Relaxed point defects in CaAl2Ge2O8 (P-3)

Each is one defect in a periodic cell, named by the atoms that it adds and removes. Nearby atoms may have rearranged, and its site needn't be the most stable one. Unless it was free, the lattice is the bulk crystal's, which may come from another functional.

O in place of one Ge atom (Al16Ca8Ge15O65, charge +1, atomic moments summing to 0.9 μB), loosely relaxed in r2SCAN:
104
Lattice="-5.2332 -9.0642 0 -10.4664 0 0 0 0 -14.992" pbc="T T T"
O -4.591 -4.414 -13.923
O -6.912 -2.745 -13.709
O -9.814 -4.485 -13.554
O -1.682 -2.767 -13.601
O -9.531 -1.609 -13.556
O -4.299 -1.542 -13.554
O -12.457 -8.965 -13.538
O -7.157 -8.987 -13.548
O -9.424 -7.307 -13.52
O -4.31 -7.235 -13.49
O -12.095 -6.149 -13.514
O -6.858 -6.063 -13.518
Ge -5.251 -2.959 -13.211
Al -5.199 -5.809 -13.016
Al -7.879 -1.443 -12.989
Ge -13.116 -7.453 -12.887
Ge -7.772 -7.457 -12.883
Al -10.443 -6 -12.895
Ge -10.505 -2.967 -12.95
Al -2.622 -1.425 -12.948
O -4.881 -5.025 -11.394
O -5.259 -3.571 -11.429
O -7.678 -1.638 -11.315
O -2.832 -1.481 -11.262
O -13.3 -7.398 -11.178
O -7.458 -7.428 -11.184
O -10.387 -6.178 -11.205
O -10.564 -2.986 -11.236
Al -5.183 -3.26 -9.578
Ge -7.792 -1.67 -9.596
Ge -2.607 -1.537 -9.555
Al -13.2 -7.682 -9.515
Al -7.752 -7.516 -9.508
Ge -10.501 -6.119 -9.491
Al -10.477 -3.085 -9.538
O -5.163 -6.48 -9.337
O -6.093 -1.812 -9.078
O -8.81 -2.972 -8.962
O -3.547 -2.958 -9.011
O -8.424 -9.049 -8.905
O -11.576 -7.402 -8.876
O -11.173 -4.585 -8.909
O -11.436 -1.741 -8.906
O -8.495 -0.181 -8.942
O -8.855 -6.316 -8.842
O -6.046 -4.53 -8.797
O -6.072 -7.449 -8.739
O -3.904 -6.549 -8.665
Ca -2.642 -4.566 -7.454
Ca -5.226 -0.073 -7.519
Ca -7.868 -4.611 -7.445
Ca -10.396 -0.137 -7.412
O -4.218 -1.773 -6.16
O -9.512 -7.469 -6.081
O -12.125 -6.285 -6.111
O -6.882 -6.281 -6.083
O -9.829 -4.62 -6.107
O -4.549 -4.609 -6.072
O -12.102 -2.898 -6.091
O -6.856 -2.888 -6.096
O -9.447 -1.799 -6.103
O -7.184 -0.064 -6.107
O -1.936 -0.062 -6.098
O -14.749 -7.489 -6.006
Al -10.484 -6.125 -5.468
Al -5.243 -6.114 -5.451
Ge -5.209 -3.079 -5.462
Al -2.607 -1.563 -5.456
Ge -13.081 -7.621 -5.427
Ge -7.854 -7.62 -5.446
Ge -10.458 -3.103 -5.444
Al -7.826 -1.571 -5.437
O -10.47 -6.05 -3.771
O -5.225 -6.057 -3.751
O -5.2 -2.981 -3.75
O -2.617 -1.517 -3.758
O -13.006 -7.58 -3.715
O -7.842 -7.588 -3.731
O -10.448 -3.041 -3.735
O -7.865 -1.505 -3.741
Ge -10.468 -6.001 -2.065
Al -5.233 -2.973 -2.054
Al -13.1 -7.502 -2.026
Al -7.85 -7.538 -2.038
Ge -5.26 -5.989 -2.042
Al -10.441 -2.957 -2.043
Ge -7.83 -1.453 -2.028
Ge -2.62 -1.484 -2.045
O -5.963 -4.468 -1.455
O -13.739 -9.011 -1.364
O -8.515 -9.037 -1.379
O -11.479 -7.278 -1.353
O -6.234 -7.314 -1.358
O -8.835 -6.216 -1.403
O -3.613 -6.177 -1.392
O -11.08 -4.473 -1.4
O -8.82 -2.774 -1.368
O -3.599 -2.814 -1.384
O -6.173 -1.616 -1.403
O -0.966 -1.642 -1.404
Ca -12.996 -4.502 -0.075
Ca -7.906 -4.519 -0.055
Ca -5.242 -8.993 -0.002
Ca -10.471 -8.926 -0.018

O in place of one Ge atom (Al16Ca8Ge15O65, charge -1, atomic moments summing to 0.9 μB), loosely relaxed in r2SCAN:
104
Lattice="-5.2332 -9.0642 0 -10.4664 0 0 0 0 -14.992" pbc="T T T"
Ca -10.451 -9.048 -14.989
Ca -7.88 -4.56 -14.972
Ca -13.043 -4.54 -14.988
Ca -10.462 -0.04 -14.987
O -9.492 -1.748 -13.65
O -7.207 -0.07 -13.686
O -7.158 -9.029 -13.604
O -12.066 -6.275 -13.607
O -9.828 -4.559 -13.575
O -6.863 -2.879 -13.642
O -1.655 -2.817 -13.636
O -4.26 -1.698 -13.645
O -9.425 -7.388 -13.463
O -6.796 -6.161 -13.463
O -4.506 -4.543 -13.53
O -14.74 -7.428 -13.434
Ge -13.036 -7.622 -12.969
Al -7.856 -1.568 -13
Al -2.624 -1.479 -13.012
Al -10.454 -6.065 -12.888
Ge -10.494 -3.033 -12.942
Ge -5.228 -3.02 -12.944
Ge -7.761 -7.534 -12.843
Al -5.155 -6.026 -12.826
O -12.779 -7.745 -11.287
O -8.005 -1.601 -11.314
O -2.699 -1.342 -11.332
O -10.419 -6.032 -11.2
O -10.63 -3.03 -11.239
O -5.359 -2.966 -11.243
O -7.459 -7.432 -11.149
O -4.724 -5.668 -11.108
O -4.718 -6.678 -10.103
Al -13.038 -7.687 -9.616
Ge -7.862 -1.589 -9.593
Ge -2.604 -1.376 -9.614
Al -7.801 -7.416 -9.453
Ge -10.54 -5.987 -9.479
Al -5.212 -3.055 -9.522
Al -10.523 -3 -9.525
O -14.114 -6.326 -9.196
O -8.569 -8.954 -8.974
O -3.544 -2.724 -8.997
O -6.195 -1.62 -9.01
O -0.95 -1.569 -8.984
O -8.531 -0.065 -8.951
O -8.89 -6.147 -8.881
O -11.276 -4.479 -8.904
O -8.853 -2.912 -8.943
O -11.499 -7.343 -8.838
O -6.388 -7.295 -8.467
O -5.661 -4.334 -8.5
Ca -7.616 -4.639 -7.566
Ca -3.022 -4.533 -7.645
Ca -5.229 -8.974 -7.521
Ca -5.239 -0.021 -7.534
O -9.771 -4.531 -6.172
O -1.688 -2.863 -6.191
O -12.436 -9.034 -6.105
O -9.503 -7.398 -6.09
O -12.11 -6.17 -6.128
O -6.924 -2.817 -6.075
O -9.528 -1.658 -6.146
O -4.299 -1.709 -6.082
O -1.971 -0.029 -6.061
O -4.256 -7.33 -6.049
O -6.915 -6.189 -5.862
O -4.546 -4.541 -5.853
Ge -10.496 -3.035 -5.571
Ge -13.06 -7.503 -5.451
Al -10.456 -6.014 -5.525
Al -2.639 -1.557 -5.484
Al -7.902 -1.48 -5.492
Ge -7.88 -7.59 -5.389
Ge -5.301 -3.01 -5.397
Al -5.249 -6.059 -5.326
O -10.339 -6.019 -3.811
O -10.509 -3.008 -3.84
O -2.731 -1.67 -3.779
O -7.922 -1.365 -3.786
O -7.882 -7.746 -3.671
O -12.989 -7.422 -3.73
O -5.441 -3.02 -3.677
O -5.224 -6.192 -3.626
Ge -10.46 -6.06 -2.103
Al -10.466 -3.036 -2.145
Ge -2.634 -1.562 -2.072
Ge -7.856 -1.504 -2.08
Al -13.089 -7.553 -2.041
Al -7.861 -7.605 -1.985
Al -5.265 -3.032 -1.993
Ge -5.246 -6.072 -1.923
O -11.132 -4.537 -1.471
O -8.826 -2.874 -1.486
O -11.434 -1.711 -1.466
O -13.772 -9.058 -1.418
O -11.438 -7.383 -1.423
O -8.843 -6.268 -1.376
O -3.609 -2.892 -1.395
O -6.226 -1.675 -1.385
O -3.283 -0.063 -1.365
O -6.254 -7.386 -1.276
O -14.062 -6.271 -1.29
O -5.904 -4.54 -1.317

Ca in place of one O atom (Al16Ca9Ge16O63, charge +2), loosely relaxed in r2SCAN:
104
Lattice="-5.2332 -9.0642 0 -10.4664 0 0 0 0 -14.992" pbc="T T T"
O -7.165 -9.05 -13.663
O -9.516 -7.392 -13.554
O -1.694 -2.87 -13.582
O -4.278 -1.665 -13.603
O -12.461 -9.051 -13.514
O -12.19 -6.217 -13.482
O -6.897 -6.106 -13.502
O -9.832 -4.546 -13.544
O -6.932 -2.836 -13.52
O -9.587 -1.597 -13.464
O -4.563 -4.545 -13.39
O -4.436 -7.436 -13.333
Ge -7.842 -7.531 -13.02
Al -2.634 -1.487 -13.023
Ge -13.164 -7.557 -12.874
Al -10.508 -6.064 -12.933
Ge -10.519 -3.039 -12.944
Ge -5.261 -2.978 -12.932
Al -7.891 -1.504 -12.9
Al -5.307 -5.998 -12.731
O -7.427 -7.598 -11.325
O -2.336 -1.303 -11.322
O -13.447 -7.677 -11.16
O -10.468 -6.141 -11.236
O -10.497 -2.854 -11.214
O -5.253 -2.798 -11.225
O -8.141 -1.379 -11.189
Ca -10.437 -0.223 -11.098
Ge -5.155 -5.979 -9.966
Al -7.739 -7.528 -9.609
Ge -2.586 -1.476 -9.596
Al -13.113 -7.527 -9.461
Ge -10.439 -6.08 -9.514
Al -10.437 -3.058 -9.498
Al -5.22 -3.011 -9.531
Ge -7.838 -1.515 -9.467
O -6.011 -7.461 -9.19
O -5.882 -4.564 -9.059
O -8.485 -9.014 -8.996
O -8.75 -6.229 -8.982
O -3.587 -6.122 -9.025
O -3.536 -2.825 -8.991
O -11.338 -1.573 -9.038
O -11.446 -7.412 -8.909
O -11.12 -4.554 -8.91
O -8.792 -2.891 -8.892
O -6.186 -1.668 -8.886
O -8.592 0 -8.885
Ca -7.75 -4.566 -7.494
Ca -2.663 -4.563 -7.488
Ca -10.415 -9.044 -7.449
Ca -5.24 -8.962 -7.387
O -12.08 -2.824 -6.167
O -12.382 -9.047 -6.091
O -14.667 -7.332 -6.086
O -9.47 -7.334 -6.117
O -6.814 -6.277 -6.138
O -12.064 -6.194 -6.106
O -9.748 -4.512 -6.116
O -4.586 -4.519 -6.099
O -6.878 -2.818 -6.117
O -4.242 -1.704 -6.128
O -9.478 -1.646 -6.116
O -1.977 -0.012 -6.116
Al -10.431 -6.002 -5.456
Ge -10.441 -3.001 -5.485
Al -7.843 -1.487 -5.462
Al -2.607 -1.533 -5.476
Ge -7.841 -7.555 -5.448
Ge -13.027 -7.527 -5.43
Al -5.207 -6.034 -5.439
Ge -5.243 -3.005 -5.446
O -10.435 -6.047 -3.756
O -10.483 -3.016 -3.767
O -7.876 -1.484 -3.762
O -2.644 -1.538 -3.778
O -13.053 -7.502 -3.718
O -7.821 -7.544 -3.738
O -5.225 -6.024 -3.738
O -5.277 -2.997 -3.734
Al -10.501 -3.001 -2.07
Ge -7.871 -1.506 -2.053
Ge -2.651 -1.502 -2.067
Al -13.096 -7.536 -2.026
Al -7.893 -7.542 -2.045
Ge -10.49 -6.015 -2.045
Ge -5.266 -6.037 -2.026
Al -5.253 -3.014 -2.04
O -8.564 -9.054 -1.418
O -13.74 -9.049 -1.383
O -6.268 -7.35 -1.371
O -11.474 -7.327 -1.355
O -8.853 -6.215 -1.373
O -11.164 -4.501 -1.399
O -5.897 -4.514 -1.359
O -8.877 -2.811 -1.38
O -3.619 -2.834 -1.39
O -6.24 -1.706 -1.374
O -1.003 -1.671 -1.416
O -3.643 -6.265 -1.324
Ca -10.517 -9.055 -0.052
Ca -5.245 -9.042 -0.112
Ca -7.869 -4.511 -0.043
Ca -2.664 -4.536 -0.031

Ca in place of one O atom (Al16Ca9Ge16O63, charge +4), loosely relaxed in r2SCAN:
104
Lattice="-5.2332 -9.0642 0 -10.4664 0 0 0 0 -14.992" pbc="T T T"
Al -4.978 -6.145 -14.194
O -6.72 -6.26 -13.974
O -4.47 -4.544 -13.771
O -9.377 -7.315 -13.565
O -1.642 -2.792 -13.586
O -1.875 -0.011 -13.599
O -14.795 -7.598 -13.455
O -12.178 -6.187 -13.451
O -9.827 -4.531 -13.53
O -6.919 -2.87 -13.508
O -4.292 -1.737 -13.506
O -9.52 -1.586 -13.521
O -12.312 -8.999 -13.378
Ge -7.683 -7.462 -13.08
Ge -5.246 -3.155 -12.97
Ge -10.467 -2.997 -12.955
Al -2.652 -1.488 -12.954
Al -10.477 -6.069 -12.937
Al -7.825 -1.475 -12.932
Ge -13.116 -7.527 -12.775
O -7.253 -7.44 -11.369
Ca -0.024 -0.018 -11.416
O -5.237 -3.357 -11.26
O -2.368 -1.234 -11.276
O -10.473 -6.211 -11.243
O -10.509 -2.744 -11.246
O -8.178 -1.227 -11.243
O -13.607 -7.447 -11.083
Al -7.808 -7.501 -9.69
Al -5.228 -3.139 -9.566
Ge -2.657 -1.453 -9.563
Ge -7.833 -1.444 -9.551
Ge -10.459 -6.037 -9.535
Al -10.492 -2.961 -9.549
Al -13.236 -7.435 -9.376
O -8.619 -8.97 -9.087
O -6.164 -1.701 -9.06
O -8.763 -6.177 -9.015
O -3.566 -2.862 -9.002
O -0.97 -1.577 -8.959
O -6.177 -7.538 -8.928
O -11.555 -7.26 -8.857
O -11.09 -4.487 -8.937
O -8.854 -2.756 -8.935
O -13.732 -9.033 -8.798
O -6.036 -4.506 -8.734
O -3.74 -6.218 -8.487
Ge -5.479 -6.08 -8.252
Ca -10.533 -9.028 -7.518
Ca -8.064 -4.323 -7.481
Ca -12.93 -4.526 -7.402
Ca -10.343 -0.176 -7.354
O -6.522 -6.227 -6.513
O -7.164 -9.043 -6.306
O -9.382 -7.279 -6.245
O -12.047 -2.774 -6.176
O -4.224 -1.687 -6.243
O -9.844 -4.598 -6.055
O -4.524 -4.521 -6.138
O -6.874 -2.82 -6.087
O -9.414 -1.793 -6.026
O -12.114 -6.244 -5.89
O -12.361 -9.051 -5.813
O -14.711 -7.436 -5.849
Ge -7.721 -7.493 -5.719
Al -2.601 -1.462 -5.602
Ge -5.202 -2.979 -5.511
Al -10.432 -6.115 -5.375
Ge -10.474 -3.067 -5.407
Al -5.105 -6.001 -5.332
Al -7.81 -1.535 -5.3
Ge -13.061 -7.557 -5.147
O -7.426 -7.15 -4.044
O -2.48 -1.276 -3.918
O -5.3 -2.711 -3.809
O -10.36 -6.559 -3.717
O -4.953 -5.555 -3.697
O -10.623 -3.372 -3.734
O -8.144 -1.509 -3.631
O -13.279 -7.367 -3.431
Al -7.897 -7.537 -2.367
Ge -2.686 -1.514 -2.229
Ge -5.352 -6.022 -2.103
Al -10.504 -3.086 -2.068
Al -5.304 -3.022 -2.121
Ge -10.494 -6.148 -2.039
Ge -7.901 -1.51 -1.934
O -8.581 -9.025 -1.661
Al -13.196 -7.528 -1.731
O -6.253 -7.465 -1.66
O -3.635 -2.861 -1.561
O -8.8 -6.266 -1.511
O -1.088 -1.795 -1.487
O -11.113 -4.611 -1.411
O -5.998 -4.518 -1.41
O -6.245 -1.723 -1.353
O -8.937 -2.815 -1.308
O -11.539 -7.318 -1.187
O -8.523 -0.023 -1.186
O -3.954 -6.33 -0.908
Ca -0.121 -0.188 -0.188
Ca -7.972 -4.534 -0.068
Ca -12.954 -4.339 -0.056
Ca -5.196 -0.012 0

Ca in place of one O atom (Al16Ca9Ge16O63, charge -2), loosely relaxed in r2SCAN:
104
Lattice="-5.2332 -9.0642 0 -10.4664 0 0 0 0 -14.992" pbc="T T T"
Ca -10.296 -8.976 -14.869
Ca -7.848 -4.525 -14.936
Ca -12.95 -4.7 -14.835
O -1.899 -0.103 -14.157
O -6.722 -6.018 -13.815
O -14.52 -7.289 -13.665
O -9.152 -7.482 -13.604
O -11.729 -6.39 -13.496
O -12.043 -2.951 -13.537
O -9.448 -1.756 -13.516
O -4.161 -1.753 -13.535
O -6.782 -2.89 -13.429
O -7.074 -0.071 -13.448
O -9.593 -4.631 -13.279
O -4.379 -4.588 -13.261
Al -2.456 -1.417 -13.176
Ge -7.379 -7.601 -12.895
Ge -12.912 -7.541 -12.904
Al -5.229 -6.143 -12.924
Ge -10.414 -3.137 -12.85
Al -7.793 -1.567 -12.866
Ge -5.119 -3.043 -12.786
Al -9.94 -6.275 -12.536
O -2.141 -0.707 -11.61
O -8.466 -6.757 -11.391
O -13.483 -7.676 -11.242
O -10.537 -2.79 -11.155
O -8.143 -1.425 -11.182
O -10.972 -5.984 -11.115
O -5.215 -2.817 -11.074
Ca -10.506 -0.164 -11.018
Ge -5.344 -5.926 -10.115
Ge -2.75 -1.631 -9.931
Al -8.068 -7.453 -9.83
Al -13.243 -7.488 -9.523
O -6.3 -7.434 -9.495
Ge -10.643 -6.007 -9.414
Al -5.349 -3.017 -9.35
Al -10.636 -2.949 -9.431
Ge -8.015 -1.513 -9.449
O -8.641 -9.025 -9.261
O -3.812 -6.159 -9.052
O -6.128 -4.591 -9.096
O -0.881 -1.387 -9.055
O -13.992 -9.02 -8.952
O -11.633 -7.377 -8.814
O -8.987 -6.254 -8.811
O -11.277 -4.456 -8.783
O -8.955 -2.881 -8.832
O -6.402 -1.665 -8.82
O -3.988 -2.735 -8.347
Ca -2.863 -4.49 -7.554
Ca -5.069 -0.136 -7.619
Ca -5.442 -8.891 -7.534
Ca -7.867 -4.585 -7.547
O -12.437 -9.063 -6.161
O -6.877 -6.304 -6.159
O -9.567 -7.368 -6.097
O -4.279 -7.347 -6.106
O -12.156 -6.159 -6.096
O -9.809 -4.521 -6.12
O -1.677 -2.846 -6.113
O -9.545 -1.619 -6.083
O -2.082 -0.032 -6.134
O -4.661 -4.522 -6.025
O -6.948 -2.864 -6.049
O -4.366 -1.592 -5.841
Ge -7.928 -7.568 -5.466
Ge -13.082 -7.548 -5.502
Al -10.513 -6.008 -5.479
Ge -10.491 -3.003 -5.483
Al -7.886 -1.478 -5.475
Al -5.275 -6.053 -5.433
Ge -5.31 -3.009 -5.365
Al -2.662 -1.547 -5.429
O -13.086 -7.556 -3.78
O -7.817 -7.556 -3.761
O -10.468 -6.039 -3.774
O -10.364 -3.089 -3.766
O -7.779 -1.457 -3.77
O -5.259 -6.032 -3.739
O -2.463 -1.626 -3.742
O -5.275 -3.077 -3.644
Al -7.8 -7.585 -2.05
Al -13.008 -7.548 -2.082
Ge -10.395 -6.035 -2.056
Al -10.392 -3.018 -2.067
Ge -7.737 -1.509 -2.052
Ge -5.189 -6.049 -2.02
Ge -2.549 -1.538 -2.023
Al -5.149 -3.041 -1.949
O -3.338 -0.024 -1.558
O -6.14 -7.438 -1.47
O -8.74 -6.213 -1.456
O -13.63 -9.054 -1.411
O -11.382 -7.366 -1.424
O -13.983 -6.224 -1.432
O -11.027 -4.519 -1.365
O -3.49 -2.893 -1.351
O -8.757 -2.821 -1.421
O -11.345 -1.683 -1.438
O -5.812 -4.546 -1.314
O -6.124 -1.7 -1.339
Ca -15.57 -9.06 -0.06

Ca in place of one O atom (Al16Ca9Ge16O63, charge +3, atomic moments summing to 0.7 μB), loosely relaxed in r2SCAN:
104
Lattice="-5.2332 -9.0642 0 -10.4664 0 0 0 0 -14.992" pbc="T T T"
Ca -5.247 -0.005 -14.953
Al -5.07 -6.097 -14.362
O -6.789 -6.178 -13.947
O -4.466 -4.555 -13.801
O -7.159 -9.037 -13.639
O -4.355 -7.539 -13.646
O -9.43 -7.332 -13.518
O -12.189 -6.224 -13.494
O -9.866 -4.539 -13.496
O -6.883 -2.904 -13.488
O -1.647 -2.786 -13.493
O -4.276 -1.709 -13.479
O -12.374 -9.052 -13.429
O -9.504 -1.645 -13.448
Ge -7.708 -7.432 -13.085
Ge -5.198 -3.159 -12.979
Ge -13.192 -7.558 -12.91
Al -10.515 -6.082 -12.903
Al -7.805 -1.531 -12.889
Al -2.637 -1.436 -12.921
Ge -10.48 -3.022 -12.848
O -7.362 -7.345 -11.375
O -5.082 -3.306 -11.262
O -13.637 -7.625 -11.201
O -10.626 -6.091 -11.21
O -8.066 -1.389 -11.188
O -2.277 -1.162 -11.246
O -10.47 -2.779 -11.133
Ca -10.383 -0.179 -11.052
Al -7.765 -7.485 -9.673
Ge -5.155 -5.987 -9.653
Al -5.155 -3.05 -9.564
Al -13.103 -7.545 -9.514
Ge -10.457 -6.05 -9.499
Ge -7.805 -1.539 -9.472
Ge -2.559 -1.417 -9.529
Al -10.437 -3.025 -9.42
O -6.055 -7.497 -9.116
O -8.515 -8.953 -9.011
O -8.756 -6.183 -9.016
O -3.496 -2.799 -8.983
O -6.118 -1.672 -8.998
O -11.324 -1.538 -8.951
O -11.451 -7.41 -8.925
O -14.016 -6.192 -8.865
O -11.116 -4.53 -8.854
O -5.852 -4.525 -8.87
O -8.557 -0.014 -8.905
O -8.777 -2.876 -8.848
Ca -10.462 -9.024 -7.435
Ca -13.088 -4.549 -7.43
Ca -7.801 -4.531 -7.446
Ca -5.18 -8.971 -7.335
O -6.811 -6.241 -6.167
O -12.071 -2.801 -6.206
O -7.191 -9.055 -6.143
O -9.457 -7.336 -6.117
O -9.77 -4.553 -6.106
O -4.585 -4.452 -6.109
O -6.897 -2.757 -6.081
O -9.471 -1.658 -6.08
O -4.251 -1.667 -6.14
O -14.687 -7.33 -5.974
O -12.107 -6.17 -5.961
O -12.393 -8.978 -5.904
Ge -7.817 -7.537 -5.476
Al -5.213 -5.973 -5.484
Ge -10.45 -3.022 -5.509
Al -2.605 -1.51 -5.531
Al -10.437 -6.035 -5.412
Ge -5.253 -2.953 -5.43
Al -7.858 -1.453 -5.375
Ge -13.073 -7.474 -5.23
O -7.621 -7.453 -3.764
O -5.13 -5.708 -3.787
O -10.518 -3.205 -3.804
O -2.604 -1.53 -3.834
O -10.417 -6.338 -3.728
O -5.372 -2.82 -3.716
O -8.044 -1.38 -3.683
O -13.271 -7.32 -3.512
Ge -5.391 -6.064 -2.159
Al -7.921 -7.607 -2.088
Al -10.508 -3.049 -2.126
Ge -2.718 -1.572 -2.132
Ge -10.513 -6.112 -2.033
Al -5.33 -3.051 -2.027
Ge -7.895 -1.471 -1.983
Al -13.214 -7.496 -1.815
O -3.373 -0.049 -1.485
O -6.255 -7.439 -1.442
O -8.871 -6.3 -1.376
O -11.113 -4.558 -1.435
O -6.008 -4.582 -1.365
O -3.671 -2.904 -1.44
O -8.936 -2.778 -1.367
O -1.092 -1.803 -1.445
O -6.279 -1.735 -1.304
O -13.778 -9.051 -1.248
O -11.565 -7.308 -1.232
O -3.925 -6.269 -1.034
Ca -8.028 -4.482 -0.05
Ca -10.537 -0.239 -0.101
Ca -12.911 -4.356 -0.014

Ca in place of one O atom (Al16Ca9Ge16O63, charge -1, atomic moments summing to 0.6 μB), loosely relaxed in r2SCAN:
104
Lattice="-5.2332 -9.0642 0 -10.4664 0 0 0 0 -14.992" pbc="T T T"
Ca -10.348 -9.016 -14.929
Ca -12.966 -4.644 -14.851
Ca -7.826 -4.556 -14.926
O -1.939 -0.002 -14.179
O -6.77 -6.129 -13.689
O -9.277 -7.481 -13.63
O -14.558 -7.305 -13.64
O -11.793 -6.333 -13.477
O -12.052 -2.857 -13.492
O -6.777 -2.873 -13.473
O -9.446 -1.713 -13.492
O -4.152 -1.704 -13.494
O -7.076 -0.052 -13.459
O -9.62 -4.597 -13.272
O -4.422 -4.581 -13.301
Al -2.457 -1.33 -13.138
Ge -7.561 -7.665 -12.921
Ge -12.936 -7.538 -12.906
Al -5.218 -6.134 -12.88
Al -7.777 -1.555 -12.872
Ge -10.414 -3.088 -12.835
Ge -5.121 -3.021 -12.809
Al -10.032 -6.243 -12.584
O -2.113 -0.256 -11.742
O -8.429 -6.812 -11.442
O -13.475 -7.709 -11.234
O -8.085 -1.458 -11.174
O -10.954 -5.979 -11.108
O -5.27 -2.843 -11.101
O -10.558 -2.708 -11.141
Ca -10.421 -0.177 -10.961
Ge -5.313 -5.943 -10.099
Al -8.04 -7.506 -9.855
Ge -2.806 -1.633 -9.89
Al -13.22 -7.513 -9.518
O -6.271 -7.458 -9.509
Ge -10.613 -6.023 -9.413
Al -10.614 -2.959 -9.414
Al -5.313 -3.041 -9.387
Ge -7.95 -1.543 -9.441
O -8.659 -9.034 -9.215
O -6.063 -4.604 -9.053
O -13.966 -9.059 -8.957
O -3.784 -6.184 -9.047
O -0.965 -1.454 -9.013
O -8.946 -6.271 -8.859
O -11.61 -7.388 -8.815
O -11.247 -4.472 -8.785
O -8.93 -2.887 -8.835
O -6.338 -1.7 -8.788
O -3.788 -2.758 -8.599
Ca -5.109 -0.053 -7.576
Ca -5.423 -8.952 -7.495
Ca -7.855 -4.607 -7.536
Ca -2.812 -4.534 -7.535
O -6.87 -6.319 -6.162
O -7.201 -0.008 -6.152
O -9.558 -7.364 -6.087
O -4.27 -7.358 -6.119
O -12.142 -6.176 -6.094
O -9.801 -4.527 -6.105
O -4.665 -4.527 -6.069
O -1.668 -2.865 -6.11
O -9.544 -1.627 -6.077
O -2.079 -0.045 -6.124
O -6.953 -2.879 -6.041
O -4.348 -1.66 -5.944
Ge -13.081 -7.557 -5.494
Ge -7.917 -7.577 -5.459
Al -5.266 -6.06 -5.453
Al -10.505 -6.01 -5.456
Ge -10.485 -3.012 -5.466
Al -7.887 -1.49 -5.464
Ge -5.314 -3.028 -5.367
Al -2.665 -1.567 -5.441
O -13.103 -7.555 -3.774
O -7.833 -7.563 -3.755
O -10.48 -6.018 -3.753
O -5.262 -6.023 -3.757
O -2.505 -1.648 -3.752
O -7.754 -1.464 -3.762
O -10.357 -3.058 -3.749
O -5.24 -3.083 -3.652
Al -13.012 -7.548 -2.078
Al -7.807 -7.589 -2.047
Ge -5.187 -6.051 -2.04
Ge -10.398 -6.034 -2.037
Al -5.159 -3.052 -1.952
Al -10.401 -3.018 -2.049
Ge -7.75 -1.516 -2.045
Ge -2.568 -1.545 -2.035
O -3.348 -0.031 -1.561
O -6.146 -7.428 -1.469
O -13.634 -9.056 -1.406
O -11.388 -7.369 -1.418
O -13.99 -6.223 -1.428
O -8.742 -6.218 -1.435
O -8.766 -2.825 -1.396
O -11.37 -1.686 -1.424
O -5.823 -4.558 -1.313
O -11.034 -4.518 -1.344
O -3.508 -2.89 -1.336
O -6.134 -1.714 -1.341
Ca -15.576 -9.045 -0.076

Ca in place of one Al atom (Al15Ca9Ge16O64, charge -1), loosely relaxed in r2SCAN:
104
Lattice="-5.2332 -9.0642 0 -10.4664 0 0 0 0 -14.992" pbc="T T T"
O -14.626 -7.813 -13.653
O -7.332 -6.098 -13.694
O -9.975 -4.574 -13.656
O -4.257 -4.217 -13.706
O -1.606 -2.686 -13.663
O -9.391 -1.816 -13.666
O -7.195 -8.967 -13.593
O -12.201 -6.268 -13.572
O -6.802 -2.89 -13.603
O -9.698 -7.484 -13.491
O -4.261 -1.472 -13.52
O -7.02 -0.117 -13.527
Ca -5.258 -6.034 -13.066
Ge -10.48 -3.024 -12.963
Ge -5.132 -2.918 -12.965
Al -7.788 -1.588 -12.962
Al -2.6 -1.409 -12.96
Ge -13.054 -7.705 -12.933
Ge -8.006 -7.509 -12.948
Al -10.577 -6.07 -12.935
O -2.591 -1.566 -11.265
O -7.954 -1.535 -11.268
O -12.945 -7.572 -11.209
O -7.818 -7.587 -11.225
O -10.4 -5.949 -11.246
O -10.498 -3.012 -11.249
O -5.301 -3.004 -11.24
O -5.1 -6.079 -11.004
Al -10.47 -3.022 -9.551
Ge -7.852 -1.531 -9.561
Ge -2.605 -1.502 -9.556
Al -13.081 -7.566 -9.516
Al -7.845 -7.537 -9.528
Ge -10.474 -6.032 -9.538
Al -5.221 -3.036 -9.544
Ge -5.207 -6.055 -9.332
O -8.521 -9.059 -8.909
O -11.429 -7.378 -8.884
O -8.831 -6.216 -8.884
O -11.153 -4.516 -8.894
O -8.828 -2.872 -8.908
O -3.582 -2.838 -8.905
O -11.423 -1.676 -8.904
O -6.203 -1.694 -8.917
O -8.511 -0.021 -8.894
O -6.276 -7.354 -8.726
O -14.023 -6.313 -8.687
O -5.84 -4.49 -8.74
Ca -15.69 -9.054 -7.497
Ca -7.837 -4.544 -7.499
Ca -2.629 -4.528 -7.493
Ca -5.231 -0.009 -7.525
O -9.806 -4.549 -6.157
O -1.646 -2.827 -6.157
O -9.472 -1.693 -6.161
O -12.413 -9.046 -6.11
O -9.482 -7.391 -6.105
O -12.108 -6.212 -6.093
O -6.878 -2.842 -6.102
O -4.27 -1.701 -6.11
O -1.947 -0.006 -6.098
O -4.287 -7.399 -6.012
O -6.879 -6.193 -6.02
O -4.544 -4.549 -6.024
Al -10.458 -6.052 -5.495
Ge -10.463 -3.023 -5.536
Al -7.847 -1.498 -5.497
Al -2.625 -1.515 -5.492
Ge -7.845 -7.561 -5.43
Ge -13.083 -7.544 -5.43
Al -5.236 -6.046 -5.386
Ge -5.241 -3.028 -5.431
O -10.382 -6.055 -3.803
O -10.47 -3.016 -3.828
O -2.674 -1.572 -3.801
O -7.88 -1.429 -3.806
O -7.814 -7.628 -3.716
O -13.032 -7.487 -3.717
O -5.231 -6.041 -3.692
O -5.317 -3.014 -3.718
Ge -10.448 -6.055 -2.088
Al -10.47 -3.015 -2.135
Ge -7.849 -1.478 -2.091
Ge -2.647 -1.521 -2.085
Al -7.829 -7.563 -2.012
Al -13.094 -7.524 -2.013
Ge -5.24 -6.04 -1.974
Al -5.257 -3.037 -2.013
O -11.109 -4.522 -1.496
O -8.844 -2.818 -1.5
O -0.987 -1.707 -1.495
O -13.753 -9.045 -1.422
O -11.442 -7.358 -1.415
O -6.197 -7.401 -1.359
O -8.818 -6.232 -1.419
O -3.584 -6.194 -1.357
O -5.942 -4.53 -1.365
O -3.609 -2.852 -1.423
O -6.22 -1.681 -1.423
O -3.287 -0.009 -1.418
Ca -10.477 -9.058 -0.014
Ca -12.956 -4.485 -0.005
Ca -7.976 -4.444 -0.011
Ca -10.487 -0.132 -0.001
